Relaxed structures from a DFT study of these cases:
- a 2-atom Ru cluster on Si(111), with one CH3 on each top Si atom
- a single Ru adatom on Si(111), with one CH3 on each top Si atom
- a 3-atom Ru cluster on Si(111), with one CH3 on each top Si atom
- a 4-atom Ru cluster on Si(111), with one CH3 on each top Si atom
- a 5-atom Ru cluster on Si(111), with one CH3 on each top Si atom
- a 6-atom Ru cluster on Si(111), with one CH3 on each top Si atom

They can include metastable forms and reference structures, such as a clean host or a free molecule. Learned potentials proposed many of the starting structures, and made any amorphous part.

A slab (C9H36Ru4Si54), relaxed in rev-vdW-DF2 with the first 27 atoms held:
103
Lattice="11.531 0 0 -5.7655 9.9861 0 0 0 29.4" pbc="T T F"
H 1.919 1.111 2
H 5.762 1.111 2
H 9.606 1.111 2
H -0.003 4.44 2
H 3.841 4.44 2
H 7.684 4.44 2
H -1.925 7.769 2
H 1.919 7.769 2
H 5.762 7.769 2
Si 1.919 1.111 3.496
Si 5.762 1.111 3.496
Si 9.606 1.111 3.496
Si -0.003 4.44 3.496
Si 3.841 4.44 3.496
Si 7.684 4.44 3.496
Si -1.925 7.769 3.496
Si 1.919 7.769 3.496
Si 5.762 7.769 3.496
Si 3.841 0.002 4.28
Si 7.684 0.002 4.28
Si 11.528 0.002 4.28
Si 1.919 3.33 4.28
Si 5.762 3.33 4.28
Si 9.606 3.33 4.28
Si -0.003 6.659 4.28
Si 3.841 6.659 4.28
Si 7.684 6.659 4.28
Si 0.001 0.003 6.638
Si 3.839 0.001 6.639
Si 7.685 0.007 6.631
Si 1.919 3.33 6.637
Si 5.761 3.329 6.635
Si 9.604 3.326 6.634
Si -0.003 6.656 6.636
Si 3.839 6.66 6.636
Si 7.684 6.661 6.639
Si -0.004 2.222 7.429
Si 3.841 2.221 7.43
Si 7.682 2.222 7.433
Si -1.926 5.544 7.422
Si 1.919 5.549 7.431
Si 5.761 5.548 7.424
Si -3.846 8.878 7.447
Si 0.001 8.879 7.417
Si 3.839 8.883 7.419
Si -0.002 2.22 9.784
Si 3.84 2.22 9.787
Si 7.683 2.223 9.791
Si -1.922 5.534 9.777
Si 1.919 5.547 9.788
Si 5.76 5.536 9.78
Si -3.844 8.887 9.817
Si 0.016 8.89 9.769
Si 3.832 8.89 9.773
Si -1.898 7.761 10.533
Si 5.746 7.761 10.545
Si 1.918 1.127 10.601
Si 5.76 1.113 10.588
Si 9.607 1.118 10.588
Si 0 4.437 10.588
Si 3.838 4.436 10.589
Si 7.683 4.441 10.591
Si 1.924 7.767 10.58
C 5.751 1.077 12.501
C 9.595 1.141 12.501
C 1.904 1.189 12.505
C -0.008 4.446 12.504
C 3.836 4.431 12.504
C 7.647 4.424 12.503
C -1.813 7.678 12.451
C 1.943 7.781 12.498
C 5.642 7.759 12.468
H -1.053 6.953 12.769
H -2.812 7.33 12.806
H 4.609 7.577 12.793
H -1.575 8.693 12.845
H 5.968 8.775 12.812
H 6.402 0.277 12.882
H 10.254 0.372 12.93
H 4.738 0.901 12.893
H 8.581 0.973 12.89
H 0.887 1.071 12.906
H 6.11 2.028 12.919
H 2.298 2.149 12.869
H 9.941 2.114 12.878
H 0.562 3.596 12.905
H 4.425 3.591 12.898
H 8.311 3.646 12.904
H 6.63 4.215 12.867
H 2.813 4.333 12.895
H -1.032 4.382 12.899
H 0.447 5.366 12.897
H 4.263 5.358 12.91
H 7.959 5.383 12.942
H 2.528 6.937 12.891
H 6.305 6.966 12.875
H 0.928 7.7 12.91
H 2.385 8.711 12.882
H 2.511 0.388 12.963
Ru 6.584 8.212 14.783
Ru -2.688 8.278 14.753
Ru -4.93 8.842 16.898
Ru -2.677 8.913 16.867

A slab (C9H36Ru5Si54), relaxed in r2SCAN+rVV10 with the first 27 atoms held:
104
Lattice="11.531 0 0 -5.7655 9.9861 0 0 0 29.4" pbc="T T F"
H 1.919 1.111 2
H 5.762 1.111 2
H 9.606 1.111 2
H -0.003 4.44 2
H 3.841 4.44 2
H 7.684 4.44 2
H -1.925 7.769 2
H 1.919 7.769 2
H 5.762 7.769 2
Si 1.919 1.111 3.496
Si 5.762 1.111 3.496
Si 9.606 1.111 3.496
Si -0.003 4.44 3.496
Si 3.841 4.44 3.496
Si 7.684 4.44 3.496
Si -1.925 7.769 3.496
Si 1.919 7.769 3.496
Si 5.762 7.769 3.496
Si 3.841 0.002 4.28
Si 7.684 0.002 4.28
Si 11.528 0.002 4.28
Si 1.919 3.33 4.28
Si 5.762 3.33 4.28
Si 9.606 3.33 4.28
Si -0.003 6.659 4.28
Si 3.841 6.659 4.28
Si 7.684 6.659 4.28
Si -0.004 0.007 6.634
Si 3.837 0.004 6.633
Si 7.68 0.005 6.634
Si 1.915 3.328 6.635
Si 5.762 3.327 6.635
Si 9.603 3.332 6.638
Si -0.008 6.664 6.633
Si 3.839 6.656 6.619
Si 7.682 6.664 6.633
Si -0.01 2.225 7.442
Si 3.836 2.223 7.429
Si 7.683 2.224 7.441
Si -1.932 5.555 7.428
Si 1.917 5.554 7.409
Si 5.755 5.551 7.41
Si -3.851 8.884 7.428
Si -0.009 8.884 7.428
Si 3.836 8.872 7.401
Si 3.836 8.863 9.743
Si -0.008 2.221 9.805
Si 3.832 2.224 9.782
Si 7.675 2.227 9.803
Si -1.929 5.566 9.784
Si 1.931 5.566 9.755
Si 5.746 5.561 9.757
Si -3.849 8.887 9.782
Si -0.01 8.892 9.781
Si 0.011 4.463 10.546
Si 1.915 1.115 10.597
Si 5.749 1.121 10.596
Si 9.593 1.08 10.554
Si 3.834 4.444 10.571
Si 7.661 4.467 10.56
Si -1.93 7.783 10.589
Si 1.908 7.78 10.568
Si 5.758 7.775 10.568
C 9.61 0.819 12.456
C 1.924 1.113 12.499
C 5.749 1.124 12.5
C 3.821 4.439 12.476
C 7.558 4.541 12.467
C 0.068 4.586 12.457
C -1.939 7.793 12.494
C 1.884 7.772 12.473
C 5.761 7.76 12.473
H 4.188 9.791 12.648
H 8.585 0.967 12.847
H 8.051 3.592 12.834
H 6.516 4.553 12.794
H -0.99 4.662 12.798
H 8.071 5.433 12.836
H 0.609 5.481 12.762
H 0.871 7.609 12.844
H 2.565 0.319 12.885
H 6.336 0.294 12.896
H 0.925 0.967 12.916
H 4.736 1.033 12.896
H 10.309 1.592 12.88
H 6.184 2.043 12.9
H 2.299 2.061 12.89
H 4.447 3.635 12.868
H 0.547 3.673 12.859
H 2.812 4.288 12.861
H 4.193 5.383 12.878
H -1.362 6.964 12.908
H 2.523 6.985 12.878
H 6.421 6.978 12.851
H 4.763 7.57 12.872
H -2.955 7.714 12.884
H -1.509 8.719 12.879
H 2.227 8.723 12.88
H 6.11 8.712 12.876
Ru -0.772 3.729 14.65
Ru 8.485 3.747 14.749
Ru 9.6 1.567 14.754
Ru -0.715 2.632 16.631
Ru 8.584 2.645 16.727

A slab (C9H36Ru5Si54), relaxed in r2SCAN+rVV10 with the first 27 atoms held:
104
Lattice="11.531 0 0 -5.7655 9.9861 0 0 0 29.4" pbc="T T F"
H 1.919 1.111 2
H 5.762 1.111 2
H 9.606 1.111 2
H -0.003 4.44 2
H 3.841 4.44 2
H 7.684 4.44 2
H -1.925 7.769 2
H 1.919 7.769 2
H 5.762 7.769 2
Si 1.919 1.111 3.496
Si 5.762 1.111 3.496
Si 9.606 1.111 3.496
Si -0.003 4.44 3.496
Si 3.841 4.44 3.496
Si 7.684 4.44 3.496
Si -1.925 7.769 3.496
Si 1.919 7.769 3.496
Si 5.762 7.769 3.496
Si 3.841 0.002 4.28
Si 7.684 0.002 4.28
Si 11.528 0.002 4.28
Si 1.919 3.33 4.28
Si 5.762 3.33 4.28
Si 9.606 3.33 4.28
Si -0.003 6.659 4.28
Si 3.841 6.659 4.28
Si 7.684 6.659 4.28
Si 3.842 0.004 6.629
Si 7.685 0.001 6.624
Si 1.918 3.327 6.628
Si 5.759 3.332 6.629
Si 9.604 3.336 6.635
Si -3.837 6.656 6.635
Si -0.007 6.655 6.635
Si 3.841 6.665 6.621
Si 5.758 9.984 6.621
Si -0.007 2.213 7.401
Si 3.839 2.222 7.418
Si 7.681 2.219 7.404
Si 1.925 5.55 7.398
Si 5.761 5.556 7.399
Si -3.849 8.881 7.4
Si 0 8.878 7.407
Si 3.838 8.879 7.413
Si -1.921 5.548 7.46
Si -0.007 2.204 9.745
Si 1.934 5.559 9.741
Si 5.749 5.562 9.744
Si -3.861 8.887 9.745
Si 3.838 2.223 9.771
Si 7.68 2.208 9.75
Si -1.924 5.55 9.839
Si 0.007 8.884 9.754
Si 3.836 8.882 9.763
Si 0.035 4.42 10.519
Si 7.65 4.426 10.523
Si -1.932 7.807 10.533
Si 1.915 1.112 10.558
Si 5.759 1.11 10.559
Si 9.599 1.112 10.56
Si 3.844 4.445 10.557
Si 1.919 7.766 10.559
Si 5.76 7.777 10.555
C 0.299 4.245 12.403
C 7.488 4.402 12.424
C -1.937 7.965 12.433
C 1.894 1.107 12.468
C 5.756 1.082 12.467
C 9.538 1.093 12.459
H 1.128 3.552 12.536
C 3.902 4.472 12.466
C 1.946 7.718 12.459
C 5.76 7.83 12.458
H 6.486 4.107 12.728
H -1.663 8.975 12.738
H 6.271 0.197 12.846
H 8.531 0.839 12.796
H 8.261 3.696 12.817
H -0.656 3.835 12.828
H 0.537 5.247 12.825
H 4.45 5.344 12.826
H 7.682 5.433 12.785
H 2.649 6.961 12.811
H -1.146 7.231 12.791
H -2.932 7.716 12.825
H 6.1 8.805 12.81
H 2.34 0.196 12.867
H 10.221 0.35 12.873
H 4.736 1.065 12.854
H 0.874 1.173 12.851
H 2.456 1.952 12.873
H 6.254 1.958 12.884
H 9.789 2.06 12.904
H 4.402 3.581 12.851
H 2.906 4.506 12.908
H 6.416 7.077 12.899
H 0.97 7.467 12.885
H 4.756 7.668 12.855
H 2.257 8.676 12.878
Ru 8.714 4.737 14.549
Ru -1.67 6.707 14.585
Ru -0.361 4.633 14.661
Ru -1.907 4.187 16.543
Ru -0.774 6.118 16.581

A slab (C9H36Ru5Si54), relaxed in PBEsol with the first 27 atoms held:
104
Lattice="11.531 0 0 -5.7655 9.9861 0 0 0 29.4" pbc="T T F"
H 1.919 1.111 2
H 5.762 1.111 2
H 9.606 1.111 2
H -0.003 4.44 2
H 3.841 4.44 2
H 7.684 4.44 2
H -1.925 7.769 2
H 1.919 7.769 2
H 5.762 7.769 2
Si 1.919 1.111 3.496
Si 5.762 1.111 3.496
Si 9.606 1.111 3.496
Si -0.003 4.44 3.496
Si 3.841 4.44 3.496
Si 7.684 4.44 3.496
Si -1.925 7.769 3.496
Si 1.919 7.769 3.496
Si 5.762 7.769 3.496
Si 3.841 0.002 4.28
Si 7.684 0.002 4.28
Si 11.528 0.002 4.28
Si 1.919 3.33 4.28
Si 5.762 3.33 4.28
Si 9.606 3.33 4.28
Si -0.003 6.659 4.28
Si 3.841 6.659 4.28
Si 7.684 6.659 4.28
Si 3.843 0.004 6.625
Si 7.685 0.002 6.62
Si -1.927 3.339 6.632
Si 1.917 3.327 6.624
Si 5.759 3.334 6.624
Si -3.833 6.655 6.632
Si -0.009 6.654 6.633
Si 3.84 6.665 6.617
Si 5.758 9.984 6.618
Si -0.008 2.213 7.394
Si 3.839 2.223 7.408
Si 7.681 2.22 7.396
Si 1.924 5.55 7.392
Si 5.762 5.559 7.389
Si -3.848 8.88 7.389
Si 0.001 8.877 7.399
Si 3.838 8.88 7.405
Si -1.92 5.547 7.466
Si -0.007 2.203 9.736
Si 7.681 2.209 9.739
Si 1.934 5.559 9.733
Si 5.746 5.566 9.73
Si -3.864 8.889 9.73
Si 0.008 8.884 9.743
Si 3.838 2.224 9.756
Si -1.923 5.551 9.847
Si 3.834 8.883 9.752
Si 1.917 1.112 10.542
Si 5.758 1.112 10.542
Si 9.598 1.113 10.549
Si 0.04 4.415 10.518
Si 3.845 4.445 10.543
Si 7.642 4.428 10.513
Si -1.934 7.815 10.523
Si 1.919 7.766 10.549
Si 5.758 7.779 10.542
C 5.755 1.086 12.449
C 9.529 1.087 12.447
C 0.34 4.205 12.398
C 7.47 4.415 12.415
C 1.961 7.713 12.447
C 5.766 7.848 12.443
C -1.931 7.984 12.426
C 1.909 1.098 12.452
H 1.203 3.527 12.485
C 3.917 4.473 12.451
H 6.474 4.07 12.725
H -1.081 7.246 12.731
H -1.671 9.009 12.726
H 2.38 0.183 12.839
H 6.299 0.208 12.831
H 8.525 0.773 12.775
H 4.725 1.042 12.839
H 0.882 1.144 12.847
H 4.445 3.585 12.832
H -0.626 3.74 12.811
H 8.317 3.735 12.78
H 0.556 5.236 12.828
H 4.455 5.366 12.805
H 7.612 5.475 12.765
H 2.724 6.994 12.785
H -2.932 7.704 12.821
H 6.058 8.854 12.78
H 10.255 0.373 12.864
H 2.465 1.958 12.859
H 6.234 1.985 12.865
H 9.724 2.075 12.904
H 2.915 4.487 12.905
H 6.472 7.132 12.894
H 1 7.389 12.889
H 4.766 7.636 12.852
H 2.218 8.696 12.87
Ru 8.741 4.753 14.388
Ru -1.621 6.7 14.425
Ru -0.336 4.608 14.523
Ru -1.873 4.193 16.388
Ru -0.732 6.099 16.428

A slab (C9H36Ru5Si54), relaxed in rev-vdW-DF2 with the first 27 atoms held:
104
Lattice="11.531 0 0 -5.7655 9.9861 0 0 0 29.4" pbc="T T F"
H 1.919 1.111 2
H 5.762 1.111 2
H 9.606 1.111 2
H -0.003 4.44 2
H 3.841 4.44 2
H 7.684 4.44 2
H -1.925 7.769 2
H 1.919 7.769 2
H 5.762 7.769 2
Si 1.919 1.111 3.496
Si 5.762 1.111 3.496
Si 9.606 1.111 3.496
Si -0.003 4.44 3.496
Si 3.841 4.44 3.496
Si 7.684 4.44 3.496
Si -1.925 7.769 3.496
Si 1.919 7.769 3.496
Si 5.762 7.769 3.496
Si 3.841 0.002 4.28
Si 7.684 0.002 4.28
Si 11.528 0.002 4.28
Si 1.919 3.33 4.28
Si 5.762 3.33 4.28
Si 9.606 3.33 4.28
Si -0.003 6.659 4.28
Si 3.841 6.659 4.28
Si 7.684 6.659 4.28
Si 3.842 0.004 6.637
Si 7.684 0.001 6.631
Si 1.918 3.327 6.636
Si 5.759 3.333 6.636
Si 9.604 3.336 6.643
Si -3.836 6.656 6.642
Si -0.007 6.655 6.643
Si 3.841 6.665 6.628
Si 5.758 9.984 6.629
Si -0.007 2.214 7.418
Si 3.839 2.222 7.435
Si 7.68 2.219 7.42
Si 1.925 5.55 7.415
Si 5.762 5.557 7.415
Si -3.849 8.881 7.416
Si 0 8.878 7.423
Si 3.838 8.88 7.428
Si -1.921 5.547 7.477
Si -0.007 2.204 9.77
Si 3.838 2.224 9.795
Si 7.68 2.208 9.774
Si 1.935 5.558 9.766
Si 5.75 5.564 9.766
Si -3.861 8.887 9.767
Si 0.006 8.883 9.777
Si 3.836 8.882 9.785
Si -1.922 5.55 9.863
Si 1.915 1.112 10.587
Si 5.759 1.11 10.587
Si 9.598 1.112 10.587
Si 0.035 4.419 10.553
Si 3.847 4.446 10.587
Si 7.651 4.428 10.552
Si -1.931 7.805 10.562
Si 1.919 7.766 10.586
Si 5.759 7.778 10.583
C 0.307 4.239 12.447
C 1.897 1.107 12.507
C 5.758 1.081 12.505
C 9.537 1.095 12.496
C 7.488 4.41 12.463
C 3.909 4.474 12.505
C 1.945 7.718 12.496
C 5.759 7.835 12.495
C -1.943 7.966 12.473
H 1.156 3.559 12.57
H 8.531 0.813 12.838
H 6.489 4.081 12.767
H 7.646 5.454 12.825
H -1.134 7.237 12.832
H 6.075 8.827 12.847
H -1.684 8.987 12.776
H 2.361 0.196 12.907
H 6.293 0.199 12.886
H 10.247 0.369 12.915
H 4.731 1.047 12.897
H 0.868 1.156 12.894
H 2.449 1.966 12.914
H 6.245 1.972 12.923
H 9.763 2.078 12.94
H 4.429 3.586 12.892
H 8.294 3.724 12.857
H -0.644 3.801 12.875
H 0.529 5.254 12.873
H 4.447 5.363 12.865
H 2.673 6.975 12.852
H 6.442 7.096 12.94
H 0.968 7.438 12.923
H 4.754 7.644 12.898
H -2.943 7.702 12.864
H 2.23 8.692 12.919
H 2.907 4.492 12.953
Ru 8.71 4.746 14.594
Ru -1.664 6.718 14.631
Ru -0.345 4.622 14.706
Ru -1.87 4.177 16.593
Ru -0.736 6.112 16.631

A slab (C9H36Ru6Si54, net moment 4 μB), relaxed in r2SCAN+rVV10 with the first 27 atoms held:
105
Lattice="11.531 0 0 -5.7655 9.9861 0 0 0 29.4" pbc="T T F"
H 1.919 1.111 2
H 5.762 1.111 2
H 9.606 1.111 2
H -0.003 4.44 2
H 3.841 4.44 2
H 7.684 4.44 2
H -1.925 7.769 2
H 1.919 7.769 2
H 5.762 7.769 2
Si 1.919 1.111 3.496
Si 5.762 1.111 3.496
Si 9.606 1.111 3.496
Si -0.003 4.44 3.496
Si 3.841 4.44 3.496
Si 7.684 4.44 3.496
Si -1.925 7.769 3.496
Si 1.919 7.769 3.496
Si 5.762 7.769 3.496
Si 3.841 0.002 4.28
Si 7.684 0.002 4.28
Si 11.528 0.002 4.28
Si 1.919 3.33 4.28
Si 5.762 3.33 4.28
Si 9.606 3.33 4.28
Si -0.003 6.659 4.28
Si 3.841 6.659 4.28
Si 7.684 6.659 4.28
Si 3.843 0.002 6.638
Si 11.525 0.008 6.626
Si 1.913 3.33 6.627
Si 5.762 3.333 6.633
Si 9.608 3.329 6.626
Si -0.008 6.666 6.638
Si 3.837 6.658 6.633
Si 7.679 6.662 6.633
Si 1.912 9.985 6.638
Si -0.007 2.224 7.428
Si 3.834 2.227 7.416
Si 7.686 2.223 7.416
Si -1.933 5.547 7.414
Si 1.91 5.547 7.417
Si 5.757 5.552 7.43
Si -3.855 8.887 7.415
Si 3.84 8.882 7.415
Si -0.008 8.881 7.465
Si -0.006 2.225 9.781
Si 3.821 2.237 9.764
Si 7.698 2.232 9.765
Si -1.932 5.532 9.762
Si 1.909 5.537 9.766
Si 5.757 5.556 9.784
Si -3.865 8.895 9.763
Si -0.01 8.883 9.842
Si 3.853 8.893 9.763
Si 5.756 1.157 10.54
Si -1.968 7.75 10.538
Si 1.945 7.757 10.542
Si 1.914 1.122 10.587
Si 9.605 1.115 10.587
Si -0.016 4.442 10.587
Si 3.831 4.45 10.583
Si 7.674 4.443 10.584
Si 5.758 7.776 10.583
C 5.789 1.32 12.441
C -2.15 7.686 12.434
C 2.079 7.65 12.444
C 9.643 1.078 12.488
C 1.918 1.174 12.487
C -0.075 4.429 12.487
C 7.663 4.405 12.49
C 3.795 4.462 12.49
C 5.778 7.786 12.49
H 6.021 2.344 12.731
H 2.836 6.921 12.727
H -3.162 7.385 12.704
H 10.328 0.303 12.838
H 6.609 0.648 12.8
H 4.802 1.014 12.848
H 2.242 2.156 12.836
H -1.092 4.23 12.832
H -1.41 6.968 12.846
H 1.078 7.302 12.815
H -1.97 8.726 12.808
H 2.342 8.65 12.841
H 2.592 0.438 12.934
H 8.667 0.866 12.929
H 0.92 0.995 12.89
H 9.988 2.03 12.895
H 8.166 3.513 12.869
H 4.291 3.586 12.908
H 0.57 3.651 12.899
H 6.642 4.4 12.875
H 2.769 4.469 12.862
H 4.3 5.345 12.886
H 8.168 5.271 12.917
H 0.23 5.381 12.928
H 6.284 6.902 12.883
H 4.77 7.797 12.905
H 6.299 8.666 12.874
Ru 5.762 0.239 14.634
Ru -1.238 8.18 14.645
Ru 1.152 8.202 14.639
Ru 5.743 0.235 16.885
Ru -1.244 8.181 16.882
Ru 1.134 8.197 16.89

A slab (C9H36Ru6Si54, net moment 3.9 μB), relaxed in r2SCAN+rVV10 with the first 27 atoms held:
105
Lattice="11.531 0 0 -5.7655 9.9861 0 0 0 29.4" pbc="T T F"
H 1.919 1.111 2
H 5.762 1.111 2
H 9.606 1.111 2
H -0.003 4.44 2
H 3.841 4.44 2
H 7.684 4.44 2
H -1.925 7.769 2
H 1.919 7.769 2
H 5.762 7.769 2
Si 1.919 1.111 3.496
Si 5.762 1.111 3.496
Si 9.606 1.111 3.496
Si -0.003 4.44 3.496
Si 3.841 4.44 3.496
Si 7.684 4.44 3.496
Si -1.925 7.769 3.496
Si 1.919 7.769 3.496
Si 5.762 7.769 3.496
Si 3.841 0.002 4.28
Si 7.684 0.002 4.28
Si 11.528 0.002 4.28
Si 1.919 3.33 4.28
Si 5.762 3.33 4.28
Si 9.606 3.33 4.28
Si -0.003 6.659 4.28
Si 3.841 6.659 4.28
Si 7.684 6.659 4.28
Si 3.844 0.003 6.628
Si 7.689 -0.001 6.621
Si -1.927 3.336 6.633
Si 1.919 3.326 6.628
Si 5.759 3.331 6.628
Si -3.84 6.658 6.633
Si -0.006 6.654 6.633
Si 3.841 6.663 6.621
Si 5.758 9.985 6.621
Si -0.007 2.215 7.399
Si 3.841 2.22 7.416
Si 7.682 2.216 7.399
Si 1.924 5.548 7.399
Si 5.761 5.555 7.4
Si -3.849 8.883 7.397
Si 0.005 8.877 7.399
Si 3.841 8.877 7.411
Si -1.925 5.55 7.452
Si -0.006 2.202 9.743
Si 7.683 2.2 9.743
Si 1.939 5.558 9.743
Si 5.75 5.561 9.745
Si -3.864 8.891 9.741
Si 0.016 8.885 9.743
Si 3.841 2.22 9.768
Si -1.924 5.551 9.829
Si 3.841 8.877 9.76
Si 0.033 4.421 10.51
Si 7.652 4.418 10.513
Si -1.926 7.812 10.508
Si 1.916 1.115 10.557
Si 5.762 1.107 10.558
Si 9.601 1.108 10.558
Si 3.846 4.44 10.557
Si 1.924 7.765 10.558
Si 5.764 7.774 10.558
C 0.17 4.291 12.411
C 7.481 4.341 12.415
C -1.896 8.009 12.406
C 1.876 1.138 12.466
C 5.759 1.065 12.466
C 9.539 1.08 12.458
C 3.883 4.459 12.466
C 1.973 7.717 12.458
C 5.782 7.833 12.458
H 0.97 3.607 12.688
H 6.481 4.01 12.691
H -1.704 9.047 12.674
H 6.234 0.156 12.84
H 8.525 0.855 12.796
H 0.849 1.179 12.835
H 8.241 3.636 12.811
H -0.803 3.874 12.766
H 0.362 5.307 12.824
H 4.43 5.327 12.838
H 7.637 5.386 12.79
H 2.684 6.96 12.794
H -1.052 7.376 12.778
H -2.877 7.68 12.815
H 6.093 8.821 12.801
H 2.343 0.252 12.896
H 10.198 0.314 12.867
H 4.74 1.091 12.858
H 6.295 1.913 12.893
H 2.404 2.01 12.858
H 9.82 2.034 12.912
H 4.372 3.564 12.857
H 2.88 4.496 12.891
H 6.474 7.111 12.9
H 1.007 7.465 12.905
H 4.792 7.638 12.872
H 2.29 8.674 12.875
Ru -0.763 4.864 14.588
Ru 8.441 4.87 14.595
Ru -1.921 6.951 14.589
Ru -0.756 4.893 16.84
Ru 8.447 4.897 16.847
Ru -1.914 6.965 16.828

A slab (C9H36Ru6Si54, net moment 8 μB), relaxed in r2SCAN+rVV10 with the first 27 atoms held:
105
Lattice="11.531 0 0 -5.7655 9.9861 0 0 0 29.4" pbc="T T F"
H 1.919 1.111 2
H 5.762 1.111 2
H 9.606 1.111 2
H -0.003 4.44 2
H 3.841 4.44 2
H 7.684 4.44 2
H -1.925 7.769 2
H 1.919 7.769 2
H 5.762 7.769 2
Si 1.919 1.111 3.496
Si 5.762 1.111 3.496
Si 9.606 1.111 3.496
Si -0.003 4.44 3.496
Si 3.841 4.44 3.496
Si 7.684 4.44 3.496
Si -1.925 7.769 3.496
Si 1.919 7.769 3.496
Si 5.762 7.769 3.496
Si 3.841 0.002 4.28
Si 7.684 0.002 4.28
Si 11.528 0.002 4.28
Si 1.919 3.33 4.28
Si 5.762 3.33 4.28
Si 9.606 3.33 4.28
Si -0.003 6.659 4.28
Si 3.841 6.659 4.28
Si 7.684 6.659 4.28
Si -0.003 0.006 6.621
Si 3.846 0.001 6.632
Si -1.921 3.328 6.621
Si 1.916 3.328 6.621
Si 5.765 3.332 6.627
Si -0.004 6.662 6.631
Si 3.842 6.655 6.627
Si 7.682 6.66 6.627
Si 1.918 9.983 6.631
Si -0.002 2.22 7.413
Si 3.839 2.224 7.402
Si 7.691 2.22 7.403
Si -1.927 5.545 7.402
Si 1.917 5.544 7.403
Si 5.763 5.549 7.419
Si -3.849 8.883 7.402
Si -0.001 8.877 7.442
Si 3.847 8.877 7.402
Si 3.825 2.231 9.745
Si 7.702 2.227 9.747
Si -1.923 5.527 9.746
Si 1.92 5.533 9.747
Si -3.86 8.887 9.746
Si 3.86 8.885 9.746
Si -0.002 2.22 9.761
Si 5.764 5.548 9.77
Si 0.001 8.876 9.811
Si 5.762 1.142 10.505
Si -1.95 7.749 10.503
Si 1.952 7.752 10.516
Si 1.919 1.114 10.56
Si 9.612 1.107 10.56
Si -0.003 4.437 10.561
Si 3.842 4.441 10.564
Si 7.684 4.436 10.564
Si 5.768 7.767 10.563
C 5.78 1.311 12.41
C 2.086 7.648 12.414
C -2.104 7.691 12.409
C 9.651 1.073 12.461
C 1.922 1.169 12.461
C -0.053 4.421 12.461
C 7.683 4.398 12.471
C 3.81 4.461 12.471
C 5.802 7.784 12.47
H 6.02 2.338 12.678
H 2.845 6.917 12.688
H -3.11 7.377 12.681
H 10.336 0.299 12.812
H 6.569 0.609 12.773
H 4.774 1.041 12.795
H 2.253 2.149 12.812
H 8.172 3.497 12.847
H -1.066 4.217 12.812
H 2.785 4.489 12.846
H -1.355 6.976 12.806
H 1.091 7.311 12.792
H 2.359 8.644 12.815
H -1.906 8.734 12.755
H 6.334 8.66 12.847
H 2.586 0.428 12.911
H 8.675 0.859 12.904
H 0.922 0.997 12.861
H 9.993 2.026 12.868
H 0.599 3.646 12.867
H 4.289 3.58 12.898
H 6.664 4.409 12.862
H 4.33 5.338 12.862
H 8.205 5.256 12.898
H 0.254 5.372 12.904
H 6.306 6.898 12.861
H 4.798 7.803 12.895
Ru 5.695 0.352 14.613
Ru -1.258 8.182 14.612
Ru 1.245 8.21 14.645
Ru -1.33 9.62 16.521
Ru -0.083 7.51 16.587
Ru 1.107 9.673 16.587

A slab (C9H36Ru6Si54, net moment 3.8 μB), relaxed in PBEsol with the first 27 atoms held:
105
Lattice="11.531 0 0 -5.7655 9.9861 0 0 0 29.4" pbc="T T F"
H 1.919 1.111 2
H 5.762 1.111 2
H 9.606 1.111 2
H -0.003 4.44 2
H 3.841 4.44 2
H 7.684 4.44 2
H -1.925 7.769 2
H 1.919 7.769 2
H 5.762 7.769 2
Si 1.919 1.111 3.496
Si 5.762 1.111 3.496
Si 9.606 1.111 3.496
Si -0.003 4.44 3.496
Si 3.841 4.44 3.496
Si 7.684 4.44 3.496
Si -1.925 7.769 3.496
Si 1.919 7.769 3.496
Si 5.762 7.769 3.496
Si 3.841 0.002 4.28
Si 7.684 0.002 4.28
Si 11.528 0.002 4.28
Si 1.919 3.33 4.28
Si 5.762 3.33 4.28
Si 9.606 3.33 4.28
Si -0.003 6.659 4.28
Si 3.841 6.659 4.28
Si 7.684 6.659 4.28
Si 3.845 0.004 6.624
Si 7.69 0.001 6.618
Si -1.928 3.339 6.631
Si 1.918 3.326 6.624
Si 5.759 3.333 6.624
Si -3.839 6.658 6.631
Si -0.008 6.653 6.631
Si 3.84 6.663 6.619
Si 5.758 9.985 6.617
Si -0.009 2.215 7.388
Si 3.84 2.221 7.404
Si 7.681 2.219 7.388
Si 1.922 5.547 7.388
Si 5.761 5.556 7.389
Si -3.848 8.883 7.386
Si 0.005 8.877 7.388
Si 3.841 8.877 7.403
Si -1.925 5.551 7.452
Si -0.008 2.2 9.729
Si 7.683 2.2 9.73
Si 1.939 5.559 9.731
Si 5.747 5.564 9.732
Si -3.866 8.893 9.727
Si 0.018 8.887 9.729
Si 3.84 8.878 9.749
Si 3.84 2.22 9.751
Si -1.925 5.553 9.83
Si 1.916 1.117 10.54
Si 5.76 1.109 10.54
Si 9.599 1.108 10.544
Si 0.036 4.417 10.497
Si 3.845 4.439 10.538
Si 7.646 4.418 10.5
Si -1.925 7.82 10.495
Si 1.924 7.764 10.544
Si 5.764 7.776 10.544
C 1.876 1.143 12.448
C 5.757 1.068 12.448
C 9.527 1.075 12.444
C 0.182 4.268 12.403
C 7.457 4.336 12.406
C 3.882 4.456 12.447
C 1.979 7.709 12.444
C 5.787 7.844 12.444
C -1.887 8.043 12.395
H -1.733 9.102 12.644
H 1.018 3.605 12.667
H -0.791 3.795 12.74
H 6.454 3.97 12.669
H 6.256 0.161 12.824
H 8.516 0.787 12.773
H 4.728 1.074 12.842
H 0.839 1.163 12.819
H 2.392 2.034 12.84
H 4.399 3.566 12.839
H 8.25 3.636 12.796
H 0.337 5.312 12.813
H 4.409 5.348 12.822
H 7.579 5.409 12.769
H 2.743 6.987 12.771
H -0.994 7.442 12.758
H -2.875 7.676 12.804
H 6.042 8.861 12.779
H 2.365 0.26 12.883
H 10.233 0.339 12.858
H 6.28 1.936 12.876
H 9.749 2.05 12.911
H 2.868 4.466 12.873
H 6.53 7.163 12.895
H 1.024 7.394 12.9
H 4.801 7.592 12.866
H 2.244 8.69 12.868
Ru -0.763 4.842 14.483
Ru 8.439 4.862 14.486
Ru -1.911 6.941 14.478
Ru -0.758 4.887 16.723
Ru 8.441 4.903 16.727
Ru -1.908 6.949 16.694
